Relaxed structures: amorphous SiO2/HfO2 with an oxide layer of 50% Ag and 50% La

Each slab has the added oxide between SiO2 below and HfO2 above. Learned potentials melted, quenched and relaxed it. DFT then relaxed only its middle, for up to 12 steps.

A slab (Ag4Hf24La4O104Si24), relaxed in r2SCAN:
160
Lattice="10.5 0 0 0 10.5 0 0 0 29" pbc="T T F"
O 10.209 9.089 5.476
O 5.078 9.391 5.541
O 7.659 10.104 5.467
O 9.969 1.146 5.564
O 5.818 1.536 5.581
O 4.571 6.675 5.658
O 2.568 8.235 5.677
O 1.618 2.688 5.827
Si 6.171 0 6.043
O 4.926 4.071 6.028
Si 9.177 10.267 5.997
O 2.42 5.132 6.068
Si 4.148 8.184 6.131
O 7.561 3.459 6.216
Si 1.2 8.951 6.191
O 1.77 10.483 6.203
Si 0.911 1.338 6.333
Si 6.017 2.934 6.421
Si 4.015 5.354 6.446
Si 1.333 4.062 6.662
O 10.188 4.301 6.668
Si 8.727 3.839 7.305
O 0.701 8.116 7.495
O 9.097 10.41 7.637
O 6.209 0.022 7.673
O 4.386 8.223 7.754
O 0.667 1.459 7.933
O 5.759 2.565 7.991
O 4.184 5.686 8.055
O 1.819 3.884 8.183
O 8.077 5.046 8.167
O 8.884 2.545 8.279
Si 9.695 1.157 8.523
Si 5.887 1.155 8.782
Si 4.749 7.035 8.814
O 6.361 6.863 9.024
Si 0.97 7.788 9.03
O 1.523 6.254 9.194
Si 7.197 5.529 9.461
Si 1.939 4.714 9.575
O 4.547 0.994 9.715
O 2.138 8.775 9.675
O 7.106 1.068 9.857
O 9.823 0.57 9.988
O 6.062 4.522 10.023
O 10.189 7.97 9.999
O 3.387 4.569 10.271
O 4.101 7.27 10.272
O 0.906 4.122 10.666
O 8.077 5.963 10.751
Si 2.89 8.162 11.001
O 7.243 9.097 11.006
Si 4.799 4.383 11.064
Si 7.109 0.17 11.228
Si 4.453 1.321 11.345
Si 9.869 0.609 11.592
O 4.865 2.876 11.614
Si 0.056 8.107 11.58
O 1.588 7.531 11.815
O 5.706 0.464 11.999
O 0.058 1.993 11.952
O 0.074 9.682 12.04
O 3.104 0.992 12.101
Si 0.36 3.566 12.089
O 8.353 0.665 12.167
La 5.946 7.744 12.167
O 3.754 8.805 12.173
O 4.91 5.467 12.273
Si 8.683 5.826 12.269
O 9.543 4.481 12.361
O 9.589 7.192 12.473
O 1.327 3.6 13.373
Ag 3.059 4.937 13.429
O 7.528 5.937 13.372
La 2.575 10.263 13.923
O 0.53 0.586 14.397
O 5.995 8.203 14.56
Ag 7.949 1.501 14.815
O 9.395 3.035 14.817
O 6.192 0.371 14.898
Ag 5.097 2.312 15.136
Hf 0.846 2.478 15.124
Ag 9.842 9.291 15.112
La 5.885 5.854 15.206
O 4.214 4.325 15.445
O 2.743 1.531 15.47
Si 5.751 9.475 15.56
O 1.298 4.343 16.028
O 4.148 9.466 15.961
O 9.632 7.19 16.23
La 9.328 4.792 16.335
O 4.478 6.611 16.923
Hf 3.065 4.801 17.049
O 6.649 9.259 16.969
O 0.036 2.201 17.062
O 7.256 6.326 17.153
O 1.8 9.759 17.26
Hf 3.192 1.008 17.425
O 7.669 3.001 17.386
O 2.004 6.597 17.369
O 9.339 9.955 17.419
Hf 8.482 8.053 17.529
O 5.061 1.707 17.676
Hf 3.324 8.22 17.701
Hf 8.788 1.349 17.767
O 2.623 2.917 17.767
O 4.859 4.498 18.341
O 10.168 4.689 18.495
O 4.068 10.03 18.524
Hf 5.941 6.201 18.746
Hf 0.91 2.94 18.844
Hf 6.183 2.978 18.751
Hf 0.753 6.359 18.916
O 9.991 7.979 18.904
Hf 5.929 9.709 18.926
Hf 0.58 9.857 18.861
O 4.812 7.878 19.083
O 1.981 1.033 19.25
O 7.195 0.993 19.21
O 9.978 1.242 19.291
O 2.054 4.728 19.344
O 7.303 8.112 19.288
O 7.188 4.691 19.418
O 2.005 8.196 19.36
O 0.852 2.86 20.973
O 6.102 2.862 20.977
O 0.857 6.363 20.976
O 6.106 6.361 20.977
O 0.855 9.865 20.976
O 6.105 9.864 20.978
O 3.38 2.862 21.175
O 8.631 2.861 21.173
O 3.384 6.36 21.174
O 8.633 6.361 21.171
O 3.383 9.862 21.174
O 8.632 9.862 21.18
Hf 2.27 1.111 21.459
Hf 7.52 1.111 21.463
Hf 2.27 4.611 21.46
Hf 7.519 4.611 21.46
Hf 2.272 8.111 21.46
Hf 7.521 8.111 21.462
Hf 4.855 2.861 22.564
Hf 10.107 2.86 22.561
Hf 4.858 6.36 22.563
Hf 10.106 6.36 22.561
Hf 4.857 9.861 22.563
Hf 10.11 9.86 22.564
O 0.905 1.112 22.933
O 6.153 1.113 22.935
O 0.902 4.611 22.931
O 6.153 4.61 22.933
O 0.904 8.113 22.932
O 6.154 8.109 22.934
O 3.712 1.112 22.986
O 8.963 1.113 22.988
O 3.711 4.612 22.989
O 8.961 4.611 22.984
O 3.713 8.112 22.985
O 8.963 8.108 22.988

A slab (Ag4Hf24La4O104Si24), relaxed in r2SCAN:
160
Lattice="10.5 0 0 0 10.5 0 0 0 29" pbc="T T F"
O 7.376 3.233 5.048
O 6.539 0.26 5.456
Si 7.037 1.801 5.833
O 9.09 5.178 5.948
O 6.461 5.6 6.002
Si 7.638 4.477 6.089
O 8.537 1.467 6.361
O 10.352 9.984 6.417
O 4.227 7.091 6.462
O 6.605 8.215 6.52
O 0.634 2.072 6.641
O 5.668 2.308 6.573
O 10.481 7.232 6.676
Si 6.073 9.755 6.672
Si 5.798 6.813 6.831
O 4.453 9.65 6.809
Si 9.944 0.983 6.947
O 2.06 8.692 6.943
O 3.15 3.108 7.038
O 0.946 4.693 7.05
Si 10.15 5.696 7.073
Si 0.469 8.68 7.193
Si 3.575 8.362 7.279
Si 1.544 3.213 7.379
O 7.687 3.846 7.587
Si 4.573 2.698 7.699
O 6.627 10.364 8.088
O 5.784 6.479 8.438
O 9.738 0.863 8.548
O 5.279 3.87 8.613
O 9.519 5.755 8.566
O 4.537 1.378 8.655
O 0.088 8.867 8.775
O 3.736 7.984 8.868
O 1.504 2.949 8.966
Si 6.876 3.673 8.971
Si 5.978 0.838 9.22
O 6.983 2.129 9.372
Si 4.458 6.606 9.453
Si 0.062 10.33 9.488
O 1.594 0.38 9.597
O 3.253 5.572 9.553
O 9.494 3.504 10.047
O 7.415 4.827 10.011
Si 9.072 5.056 9.954
Si 1.7 1.901 10.183
Ag 1.683 7.549 10.35
O 6.041 0.247 10.727
O 5.083 6.92 10.938
O 9.927 10.16 10.902
O 3.082 2.144 10.979
O 9.68 5.948 11.14
Ag 2.003 4.898 11.209
O 0.525 2.017 11.3
Si 9.536 2.667 11.473
O 8.254 1.622 11.684
Si 7.062 0.465 12.008
Ag 6.583 5.257 12.194
O 2.969 8.007 12.217
O 7.861 9.563 12.237
O 10.186 8.131 12.313
Si 4.335 7.181 12.392
Si 9.471 9.603 12.353
Si 3.287 2.207 12.596
O 9.416 3.653 12.699
Si 9.646 6.61 12.659
O 3.935 5.664 12.926
O 4.663 3.071 13.008
O 2.349 3.497 13.164
O 8.165 6.668 13.227
O 3.16 0.794 13.308
O 6.389 0.929 13.373
O 5.426 7.794 13.391
O 10.094 10.4 13.586
Si 3.723 4.282 13.726
O 0.283 6.053 13.662
La 1.812 9.277 13.82
La 7.754 2.867 14.124
O 6.633 4.967 14.67
Hf 6.753 7.116 14.746
O 0.229 8.19 15.22
La 4.676 0.609 15.313
O 3.9 4.312 15.284
Si 0.384 6.561 15.268
O 7.519 8.682 15.531
O 3.272 9.012 15.601
O 1.924 6.343 15.715
O 8.837 1.93 15.908
Ag 0.586 2.317 15.944
O 6.181 2.532 15.886
O 2.76 1.666 16.053
O 9.667 5.88 16.062
O 5.179 6.865 16.067
La 9.341 9.882 16.188
Hf 5.536 4.548 16.392
Hf 3.276 7.398 16.748
O 7.228 5.785 17.272
Hf 7.398 2.172 17.528
O 1.018 0.184 17.733
O 7.754 0.258 17.747
O 4.546 0.438 17.743
O 4.326 5.489 17.837
O 0.697 4.818 17.927
Hf 2.738 1.299 18.01
Hf 9.193 5.217 17.961
O 5.836 3.394 18.181
O 8.708 3.388 18.235
O 4.299 8.16 18.35
Hf 5.938 6.859 18.399
O 1.659 7.712 18.436
O 9.547 8.764 18.45
O 3.092 2.883 19.054
Hf 1.218 5.968 19.336
O 6.59 8.476 19.335
Hf 0.815 9.51 19.279
Hf 4.808 9.787 19.428
Hf 4.464 4.231 19.498
Hf 8.126 9.8 19.483
O 2.817 10.468 19.743
O 9.751 6.006 19.772
O 6.364 0.48 19.948
O 6.053 5.668 19.908
O 9.858 0.266 19.995
O 3.013 5.599 20.024
O 1.09 4.37 21.583
O 4.584 4.37 21.582
O 8.087 4.375 21.577
O 1.085 9.621 21.58
O 4.593 9.622 21.578
O 8.083 9.623 21.58
O 1.086 1.646 21.78
O 4.589 1.646 21.774
O 8.087 1.651 21.765
O 1.089 6.896 21.776
O 4.587 6.898 21.772
O 8.086 6.898 21.773
Hf 2.836 0.533 22.063
Hf 6.339 0.53 22.062
Hf 9.834 0.533 22.064
Hf 2.838 5.781 22.068
Hf 6.336 5.782 22.063
Hf 9.837 5.784 22.063
Hf 1.087 3.119 23.167
Hf 4.589 3.115 23.165
Hf 8.087 3.117 23.159
Hf 1.087 8.367 23.163
Hf 4.588 8.367 23.163
Hf 8.086 8.368 23.164
O 2.836 4.409 23.541
O 6.335 4.408 23.533
O 9.835 4.411 23.535
O 2.837 9.66 23.532
O 6.336 9.659 23.538
O 9.832 9.66 23.535
O 2.839 1.968 23.591
O 6.341 1.966 23.588
O 9.832 1.969 23.59
O 2.839 7.219 23.591
O 6.335 7.217 23.59
O 9.837 7.219 23.589

A slab (Ag4Hf24La4O104Si24), relaxed in r2SCAN:
160
Lattice="10.5 0 0 0 10.5 0 0 0 29" pbc="T T F"
O 6.931 1.698 5.184
O 6.355 4.455 5.414
O 7.755 9.486 5.408
O 8.863 3.273 5.533
O 6.727 7.056 5.683
Si 7.271 3.165 5.828
O 9.401 7.14 5.771
Si 6.895 0.259 5.986
O 0.881 2.665 6.021
O 5.298 10.439 5.988
O 4.234 6.1 6.098
Si 8.002 7.991 6.07
Si 5.842 5.8 6.229
O 1.516 6.285 6.237
O 3.029 1.208 6.606
O 3.01 3.944 6.628
Si 10.006 3.238 6.67
Si 2.876 5.554 6.822
Si 10.464 6.344 6.777
Si 2.219 2.569 6.94
O 10.113 4.796 7.116
Si 4.367 0.51 7.191
O 7.133 3.147 7.441
O 7.339 0.576 7.544
O 8.03 8.326 7.655
O 6.109 5.636 7.816
O 9.803 2.257 7.989
O 5.075 1.674 8.094
O 10.271 7.116 8.201
O 4.183 9.731 8.153
Si 6.678 1.872 8.311
O 2.779 5.827 8.422
O 1.797 2.549 8.52
Si 8.895 7.682 8.859
Si 0.295 2.529 9.247
Si 6.601 5.671 9.34
O 7.915 6.59 9.514
O 7.421 1.817 9.689
Si 4.481 9.144 9.676
Si 3.517 6.259 9.808
O 3.42 7.862 9.925
O 5.949 8.624 9.938
O 10.06 3.837 9.957
O 9.238 8.761 10.025
O 7.277 4.372 10.103
O 5.126 5.829 10.069
O 0.337 1.424 10.439
Si 8.724 4.105 10.848
O 4.088 10.308 10.795
O 2.767 5.396 10.966
Si 7.394 1.559 11.252
Si 8.656 9.179 11.466
O 7.687 10.492 11.502
O 5.95 1.98 11.728
O 8.443 2.744 11.788
O 1.769 3.04 11.837
Si 1.08 1.579 11.888
O 9.085 5.314 11.868
O 1.999 0.307 12.155
Si 2.671 4.337 12.207
O 7.983 7.829 12.16
Ag 5.676 8.349 12.197
Si 3.569 10.443 12.34
Ag 5.609 5.59 12.355
O 4.184 3.75 12.475
O 9.824 9.651 12.472
Si 8.52 6.447 12.93
Si 5.11 2.479 13.011
O 4.141 1.203 13.242
O 0.07 1.555 13.185
O 3.867 9.127 13.211
Ag 3.133 7.139 13.383
O 2.148 5.107 13.504
Si 9.821 0.18 13.739
O 7.334 5.682 13.726
O 9.713 6.867 13.904
O 6.094 3.034 14.132
O 8.415 0.831 14.242
La 8.812 3.134 14.532
O 10.491 9.857 14.93
O 4.043 6.416 15.539
Hf 9.76 8.093 15.497
La 5.846 5.004 15.645
Ag 7.212 10.396 15.818
La 2.074 5.034 15.907
O 7.852 7.847 15.947
O 0.32 3.155 15.984
O 0.757 7.12 16.242
O 7.691 3.504 16.429
O 4.059 3.641 16.405
La 4.125 8.107 17.179
O 6.171 9.407 17.508
O 6.054 6.514 17.742
O 9.578 8.94 17.688
O 9.324 1.149 17.756
O 2.414 1.222 17.757
Hf 0.591 2.312 17.774
O 2.122 9.078 17.795
O 5.882 1.677 17.985
O 2.451 6.424 17.951
O 9.301 6.469 17.957
Hf 7.679 7.914 17.976
Hf 3.961 2.542 18.056
Hf 7.827 2.541 18.188
O 2.005 3.721 18.327
Hf 0.717 7.692 18.263
O 9.729 3.535 18.686
O 4.391 4.139 19.23
Hf 5.901 0.026 19.325
O 7.356 4.173 19.267
O 4.227 9.411 19.326
Hf 9.461 10.348 19.405
Hf 2.395 10.367 19.378
Hf 2.607 5.254 19.497
Hf 9.193 5.26 19.469
Hf 5.853 5.525 19.489
O 7.672 9.319 19.515
O 0.636 1.243 19.777
O 0.65 6.222 19.848
O 0.61 9.139 19.789
O 7.71 1.323 19.898
O 4.061 1.364 19.883
O 7.606 6.65 19.912
O 4.148 6.574 19.964
O 2.389 0.134 21.562
O 5.892 0.135 21.561
O 9.388 0.128 21.559
O 2.384 5.383 21.56
O 5.89 5.385 21.557
O 9.393 5.378 21.558
O 5.889 2.661 21.748
O 5.889 7.911 21.749
O 2.39 2.659 21.75
O 9.389 2.654 21.754
O 2.39 7.909 21.751
O 9.391 7.905 21.75
Hf 0.64 1.54 22.042
Hf 4.139 1.544 22.043
Hf 7.638 1.541 22.044
Hf 0.639 6.789 22.044
Hf 4.138 6.795 22.04
Hf 7.639 6.792 22.038
Hf 2.389 4.127 23.142
Hf 5.89 4.128 23.139
Hf 9.39 4.126 23.142
Hf 2.39 9.376 23.143
Hf 5.89 9.377 23.142
Hf 9.39 9.374 23.142
O 0.637 0.166 23.514
O 4.14 0.168 23.513
O 7.64 0.168 23.518
O 0.637 5.416 23.518
O 4.138 5.419 23.51
O 7.639 5.419 23.51
O 0.641 2.975 23.568
O 4.14 2.978 23.568
O 7.636 2.978 23.568
O 0.64 8.225 23.57
O 4.141 8.227 23.57
O 7.638 8.226 23.565

A slab (Ag4Hf24La4O104Si24), relaxed in r2SCAN:
160
Lattice="10.5 0 0 0 10.5 0 0 0 29" pbc="T T F"
O 0.493 5.216 5.128
O 2.573 7.153 5.316
O 10.473 7.84 5.571
O 10.097 2.412 5.732
Si 1.056 6.641 5.754
O 5.292 7.533 5.836
O 3.752 9.564 5.868
O 7.954 8.522 5.981
Si 0.107 3.94 6.12
O 7.368 5.939 6.196
Si 3.743 7.962 6.168
O 5.491 1.182 6.335
Si 6.806 7.455 6.452
Si 9.496 8.738 6.524
O 10.063 10.273 6.458
O 2.925 1.389 6.607
Si 4.159 0.345 6.76
Si 9.605 1.288 6.84
O 1.523 3.655 6.824
O 8.011 1.134 6.868
O 6.892 3.44 6.989
O 9.396 4.462 7.058
Si 7.82 4.749 7.222
Si 6.64 1.864 7.266
O 1.114 6.364 7.346
Si 2.595 2.684 7.498
O 3.295 7.754 7.733
O 3.906 3.559 7.817
O 6.683 7.696 8.063
O 9.544 8.254 8.085
O 10.08 1.79 8.334
O 5.128 5.672 8.285
O 4.412 10.347 8.297
Si 2.109 6.927 8.478
O 7.615 5.301 8.74
O 6.284 1.548 8.831
O 2.072 2.208 8.934
Si 4.027 4.717 8.938
Si 6.416 6.373 8.948
O 2.718 5.619 9.216
O 0.749 10.228 9.175
Si 0.014 8.798 9.315
Si 0.729 1.363 9.393
Si 5.135 0.619 9.537
O 1.266 7.781 9.52
O 4.207 1.692 10.301
O 4.446 4.266 10.453
O 6.473 6.634 10.564
O 9.601 8.655 10.645
O 5.497 10.07 10.713
O 0.392 1.733 10.879
O 9.147 5.968 10.959
Si 4.439 2.893 11.331
Si 7.651 6.176 11.63
Si 9.719 7.372 11.678
O 5.808 2.763 12.153
Si 4.916 9.709 12.225
Ag 4.199 6.135 12.331
O 4.005 8.368 12.283
O 3.255 2.884 12.445
O 0.622 7.325 12.374
O 7.07 4.989 12.528
O 8.251 7.442 12.543
Ag 8.253 10.08 12.54
O 3.817 0.335 12.799
La 10.453 2.324 12.948
O 8.192 2.571 13.132
Si 6.882 3.48 13.173
O 6.187 9.75 13.235
O 10.319 10.253 13.329
Si 3.326 1.685 13.585
La 1.971 8.693 13.612
O 1.848 1.389 14.127
O 0.986 4.08 14.349
O 2.841 6.231 14.287
Ag 6.359 8.043 14.46
O 6.334 3.617 14.681
Si 1.431 5.534 14.847
Ag 7.419 0.827 14.931
O 4.156 2.122 14.891
O 0.258 6.63 14.984
Si 10.045 10.274 14.955
O 8.86 9.215 15.342
O 9.864 1.318 15.435
O 7.212 6.531 15.582
O 0.893 9.633 15.597
O 2.976 8.42 15.917
Hf 9.083 7.25 16.015
La 1.46 2.474 16.248
Hf 5.361 2.883 16.284
Hf 3.743 6.637 16.305
O 2.079 5.253 16.38
O 4.914 4.94 16.99
O 6.435 1.331 17.064
O 8.835 5.431 17.112
O 5.25 7.58 17.369
Hf 1.665 9.015 17.403
O 3.781 2.462 17.464
Hf 6.852 6.139 17.6
O 0.077 7.735 17.556
O 8 7.871 17.672
O 1.131 0.557 17.767
O 0.236 3.879 17.893
O 2.794 7.061 18.134
O 6.874 4.132 18.241
Hf 1.495 5.359 18.385
O 3.191 9.562 18.683
Hf 8.909 4.324 18.828
Hf 6.938 0.808 18.928
O 8.528 2.138 19.011
Hf 4.881 4.229 19.116
O 2.912 4.289 19.116
Hf 4.491 8.1 19.142
O 8.459 9.996 19.065
Hf 10.105 0.771 19.187
Hf 9.309 7.877 19.208
La 3.04 1.298 19.347
O 8.151 6.116 19.462
O 5.422 6.123 19.575
O 5.743 9.627 19.634
O 5.554 2.333 19.691
O 0.255 6.142 19.688
O 0.412 9.409 19.684
O 0.814 2.217 19.808
O 4.409 0.763 21.334
O 9.66 0.76 21.33
O 4.41 4.267 21.336
O 9.661 4.262 21.326
O 4.409 7.763 21.337
O 9.658 7.761 21.327
O 1.689 0.76 21.534
O 6.939 0.759 21.52
O 1.691 4.258 21.53
O 6.94 4.26 21.521
O 1.69 7.761 21.532
O 6.936 7.758 21.528
Hf 0.577 2.509 21.815
Hf 5.824 2.509 21.811
Hf 0.577 6.01 21.812
Hf 5.822 6.007 21.819
Hf 0.576 9.509 21.815
Hf 5.824 9.51 21.814
Hf 3.164 0.76 22.922
Hf 8.41 0.757 22.912
Hf 3.162 4.259 22.923
Hf 8.412 4.257 22.911
Hf 3.162 7.76 22.924
Hf 8.413 7.756 22.913
O 2.017 2.51 23.347
O 4.46 2.513 23.288
O 7.266 2.507 23.335
O 9.708 2.512 23.286
O 2.016 6.01 23.343
O 4.459 6.01 23.298
O 7.267 6.005 23.341
O 9.708 6.007 23.283
O 2.018 9.51 23.346
O 4.461 9.512 23.292
O 7.268 9.511 23.336
O 9.709 9.506 23.286

A slab (Ag4Hf24La4O104Si24), relaxed in r2SCAN:
160
Lattice="10.5 0 0 0 10.5 0 0 0 29" pbc="T T F"
O 1.396 0.926 5.232
O 4.021 1.155 5.274
O 2.792 8.955 5.279
O 6.609 2.054 5.427
O 0.823 3.657 5.537
Si 2.76 0.124 5.692
O 9.337 1.757 5.679
O 4.261 6.503 5.729
O 4.731 3.863 5.802
Si 0.438 2.083 5.922
Si 5.057 2.26 5.96
O 1.676 6.366 6.126
Si 2.963 7.455 6.109
O 9.622 5.495 6.338
Si 7.914 2.068 6.432
Si 0.707 5.04 6.476
Si 5.08 5.308 6.527
O 6.716 5.609 6.54
O 8.079 3.522 7.136
Si 8.201 5.135 7.109
O 2.84 0.066 7.311
O 0.707 1.94 7.504
O 7.493 1.018 7.623
O 5.08 1.998 7.573
O 3.342 8.028 7.587
O 5.368 9.921 7.886
O 1.086 4.467 7.988
O 4.499 5.243 8.056
Si 3.788 9.513 8.08
Si 6.01 0.874 8.302
O 8.447 5.785 8.566
Si 0.792 3.009 8.707
O 8.641 8.496 9.222
O 9.842 3.21 9.402
Si 4.824 5.393 9.647
Si 9.039 6.929 9.625
O 3.478 9.437 9.634
O 8.799 0.836 9.805
O 1.757 2.308 9.806
O 5.003 6.998 9.845
O 5.889 0.796 9.93
O 0.176 6.877 9.895
O 6.214 4.698 10.126
Si 8.691 9.774 10.269
Si 9.159 2.254 10.511
Si 4.065 8.161 10.47
O 3.652 4.742 10.584
O 2.741 7.337 10.821
O 10.094 9.605 11
O 8.44 6.696 11.101
Si 1.235 6.871 11.145
O 7.91 2.977 11.186
Si 1.437 1.842 11.337
O 7.448 9.722 11.292
Si 5.928 10.336 11.305
Si 6.699 4.014 11.532
O 5.025 8.963 11.469
O 10.348 2.032 11.629
O 1.38 5.339 11.674
O 1.768 0.293 11.791
Si 2.771 4.519 11.934
O 2.375 2.892 12.173
O 5.473 3.332 12.248
Si 0.656 9.608 12.162
O 0.939 8.002 12.307
O 5.551 0.616 12.624
O 7.244 5.087 12.657
Si 8.338 6.318 12.672
O 3.388 4.865 13.378
O 9.661 5.836 13.445
O 0.024 9.928 13.579
O 7.746 7.463 13.65
La 4.45 2.283 13.803
Ag 6.579 9.473 14.207
Ag 0.018 4.001 14.394
O 10.144 1.761 14.904
Si 10.401 0.19 15.036
O 6.047 1.332 15.142
O 1.705 6.943 15.087
La 10.173 7.559 15.091
O 4.692 6.953 15.17
Hf 3.144 5.686 15.263
La 6.659 5.963 15.339
O 8.974 9.996 15.56
O 1.118 10.038 15.843
La 8.034 1.864 16.021
O 1.767 4.258 15.984
O 4.764 4.302 16.021
O 8.241 4.2 16.148
Ag 4.588 0.824 16.512
O 7.62 7.773 16.597
Ag 4.927 8.633 16.558
O 6.939 0.203 17.63
O 2.868 0.768 17.633
O 3.166 5.896 17.617
O 10.297 8.392 17.561
Hf 8.427 9.289 17.552
O 10.15 5.846 17.663
O 2.914 8.544 17.653
O 9.941 0.463 17.779
Hf 1.395 4.653 17.866
O 6.603 5.42 17.914
Hf 1.407 9.789 17.873
Hf 4.694 4.468 18.033
Hf 8.598 4.529 18.075
O 10.418 3.402 18.505
O 8.038 2.635 18.591
O 5.221 2.639 18.668
O 2.863 3.527 18.721
O 5.079 8.085 19.079
Hf 3.155 7.308 19.2
Hf 6.6 1.264 19.289
Hf 9.946 1.635 19.314
Hf 3.303 1.671 19.302
Hf 6.61 6.938 19.347
Hf 10.229 7.191 19.294
O 8.29 8.16 19.27
O 1.343 8.417 19.586
O 1.357 0.751 19.685
O 1.385 5.836 19.685
O 4.829 5.636 19.789
O 8.458 5.648 19.801
O 4.836 0.417 19.851
O 8.383 0.425 19.894
O 3.13 1.655 21.445
O 6.62 1.655 21.446
O 10.12 1.655 21.443
O 3.128 6.904 21.444
O 6.622 6.905 21.444
O 10.124 6.906 21.443
O 3.126 4.374 21.634
O 6.628 4.375 21.636
O 10.124 4.375 21.632
O 3.124 9.625 21.643
O 6.618 9.624 21.645
O 10.12 9.626 21.646
Hf 1.372 0.237 21.927
Hf 4.872 0.242 21.932
Hf 8.369 0.238 21.929
Hf 1.376 5.489 21.921
Hf 4.877 5.492 21.921
Hf 8.376 5.49 21.922
Hf 3.124 2.903 23.028
Hf 6.624 2.904 23.03
Hf 10.122 2.902 23.026
Hf 3.122 8.15 23.032
Hf 6.619 8.149 23.033
Hf 10.121 8.149 23.032
O 1.372 1.603 23.399
O 4.873 1.607 23.409
O 8.37 1.604 23.402
O 1.373 4.045 23.445
O 4.875 4.049 23.447
O 1.372 6.85 23.399
O 4.873 6.852 23.403
O 8.373 6.852 23.401
O 8.377 4.047 23.452
O 1.372 9.293 23.455
O 4.869 9.296 23.461
O 8.368 9.293 23.457

A slab (Ag4Hf24La4O104Si24), relaxed in r2SCAN:
160
Lattice="10.5 0 0 0 10.5 0 0 0 29" pbc="T T F"
O 1.267 0.123 5.242
O 0.49 7.967 5.346
O 6.557 0.323 5.436
O 2.345 2.781 5.414
O 9.202 10.196 5.483
O 3.813 0.568 5.554
O 9.549 5.747 5.735
O 5.148 8.707 5.843
Si 0.176 9.542 5.814
Si 2.338 1.19 5.871
O 1.743 5.409 5.899
O 7.135 4.186 6.06
O 4.388 4.452 6.127
Si 0.481 6.482 6.132
Si 5.132 10.328 6.099
O 7.004 6.656 6.155
Si 2.765 4.144 6.269
Si 8.097 5.47 6.436
Si 7.849 10.387 6.367
Si 6.256 7.944 6.774
Si 5.749 4.013 6.95
O 7.51 8.94 7.038
O 0.181 9.492 7.428
O 1.971 1.234 7.455
O 5.652 2.505 7.504
O 7.8 0.941 7.629
O 5.297 0.058 7.725
O 0.517 6.892 7.706
O 2.685 3.723 7.839
O 8.501 5.274 8.011
O 5.387 7.601 8.105
Si 6.307 1.23 8.276
O 5.978 4.854 8.341
Si 0.326 8.301 8.496
Si 2.272 2.344 8.585
Si 7.328 5.278 9.157
O 9.383 8.504 9.338
O 3.512 1.919 9.634
O 1.001 2.385 9.604
O 1.46 8.492 9.628
Si 5.687 7.55 9.66
O 6.584 1.125 9.821
O 7.103 6.757 9.804
O 9.741 0.524 10.129
O 5.671 9.059 10.174
O 7.578 4.287 10.412
O 4.557 6.752 10.482
Si 9.164 9.563 10.575
Si 0.511 1.334 10.753
Si 6.247 10.39 10.824
O 1.63 0.152 11.142
O 5.318 3.139 11.068
Si 4.181 1.977 11.166
Si 1.279 9.056 11.152
O 7.735 9.865 11.323
O 5.038 0.595 11.641
Si 6.546 3.981 11.65
O 10.225 8.992 11.682
Si 4.66 6.35 12.043
O 0.14 2.063 12.144
O 2.131 8.143 12.136
O 3.168 2.282 12.344
O 5.896 5.343 12.255
Ag 0.463 4.162 12.428
O 3.208 5.77 12.499
O 7.397 3.291 12.835
O 4.943 7.646 12.972
Si 2.093 6.822 13.101
O 0.696 6.105 13.316
Ag 9.114 1.013 13.471
La 1.892 1.543 14.111
Si 4.225 8.203 14.336
O 3.971 9.757 14.296
Ag 5.495 0.588 14.52
Si 7.399 3.273 14.499
O 2.72 7.429 14.5
Ag 3.963 3.908 14.825
O 7.155 1.73 14.919
O 1.885 3.615 15.009
O 6.13 4.245 14.96
O 8.765 3.82 15.134
O 9.552 0.053 15.362
La 0.119 5.232 15.572
O 4.999 7.48 15.578
O 7.895 6.756 15.758
O 1.976 0.251 15.998
Hf 6.183 5.915 16.072
O 10.425 7.599 16.315
Hf 0.385 9.541 16.331
La 7.88 0.582 17.091
O 4.556 5.356 17.398
La 3.199 7.435 17.445
Hf 8.586 7.436 17.562
O 4.231 2.163 17.691
O 1.75 5.422 17.679
O 9.572 5.358 17.688
O 7.104 8.821 17.716
O 4.421 9.531 17.669
O 6.845 2.558 17.792
O 1.77 2.296 17.92
O 7.082 5.707 17.909
O 1.753 9.213 17.953
O 9.679 9.602 17.963
Hf 3.036 0.48 18.085
O 9.424 2.105 18.145
Hf 3.12 3.871 18.138
Hf 8.316 3.85 18.397
Hf 0.439 5.65 19.325
O 9.72 7.341 19.299
O 4.505 7.387 19.277
Hf 5.737 9.153 19.273
Hf 5.567 2.14 19.362
Hf 0.466 2.314 19.403
Hf 5.664 5.756 19.43
Hf 0.477 8.958 19.477
O 4.463 3.968 19.609
O 6.881 0.435 19.676
O 4.28 0.525 19.684
O 1.397 0.436 19.787
O 1.791 3.964 19.83
O 9.762 4 19.812
O 1.688 7.351 19.837
O 7.001 3.963 19.912
O 6.92 7.417 19.921
O 0.542 2.182 21.513
O 5.788 2.187 21.519
O 0.534 5.686 21.517
O 5.786 5.681 21.504
O 0.535 9.176 21.519
O 5.788 9.177 21.512
O 3.066 2.18 21.712
O 8.315 2.184 21.707
O 3.06 5.681 21.705
O 8.313 5.684 21.716
O 3.063 9.179 21.707
O 8.314 9.185 21.72
Hf 1.951 0.43 21.998
Hf 7.202 0.434 22.003
Hf 1.95 3.931 21.996
Hf 7.199 3.934 21.997
Hf 1.945 7.431 22.001
Hf 7.201 7.433 21.997
Hf 4.534 2.181 23.101
Hf 9.786 2.183 23.096
Hf 4.536 5.68 23.089
Hf 9.784 5.683 23.104
Hf 4.534 9.178 23.094
Hf 9.786 9.182 23.106
O 0.579 0.433 23.469
O 3.388 0.429 23.525
O 5.828 0.43 23.47
O 8.639 0.439 23.53
O 0.579 3.934 23.469
O 3.388 3.932 23.522
O 5.828 3.938 23.469
O 8.637 3.931 23.526
O 0.578 7.433 23.479
O 3.387 7.431 23.521
O 5.827 7.427 23.465
O 8.636 7.434 23.531
